Relaxed point defects in Ac2InTe (R-3m)

Each is one defect in a periodic cell, named by the atoms that it adds and removes. Nearby atoms may have rearranged, and its site needn't be the most stable one. Unless it was free, the lattice is the bulk crystal's, which may come from another functional.

One In vacancy (Ac24In11Te12), relaxed in r2SCAN+rVV10:
47
Lattice="-4.6026 -10.6294 8.4242 -4.6026 13.2867 -16.8483 2.3013 -22.5874 8.4242" pbc="T T T"
Ac -4.613 10.694 -14.85
Te -4.591 8.019 -12.683
Ac -4.577 5.33 -10.564
In -4.586 2.682 -8.44
In -2.301 6.643 -8.424
Ac -4.552 -8.013 -6.426
Ac -6.872 -3.968 -6.344
Ac -2.284 -3.984 -6.332
Ac -4.592 0.014 -6.332
Ac -2.3 3.971 -6.311
Te -6.858 -6.657 -4.259
Te -4.597 -10.626 -4.237
Te -2.298 -6.659 -4.248
Te -4.561 -2.633 -4.191
Te -2.289 1.318 -4.176
Ac -4.592 -13.285 -2.116
Ac -6.898 -9.292 -2.116
Ac -2.302 -9.301 -2.128
Ac -4.591 -5.323 -2.113
Ac -2.263 -1.307 -1.989
In -4.573 -15.942 -0.016
In -6.895 -11.953 -0.011
In -2.314 -11.935 0
In -4.59 -7.995 0
In -0.009 -7.977 0.011
In -2.331 -3.988 0.016
Ac -4.641 -18.623 1.989
Ac -2.313 -14.607 2.113
Ac -4.602 -10.629 2.128
Ac -0.006 -10.638 2.116
Ac -2.312 -6.645 2.116
Te -4.615 -21.248 4.176
Te -2.343 -17.297 4.191
Te -4.606 -13.271 4.248
Te -2.307 -9.304 4.237
Te -0.046 -13.273 4.259
Ac -4.604 -23.901 6.311
Ac -2.312 -19.944 6.332
Ac -0.032 -15.962 6.344
Ac -4.62 -15.946 6.332
Ac -2.352 -11.917 6.426
In -2.318 -22.612 8.44
In 0.022 -18.64 8.424
In -2.324 -14.577 8.424
Ac -2.327 -25.26 10.564
Te -2.313 -27.949 12.683
Ac -2.291 -30.624 14.85
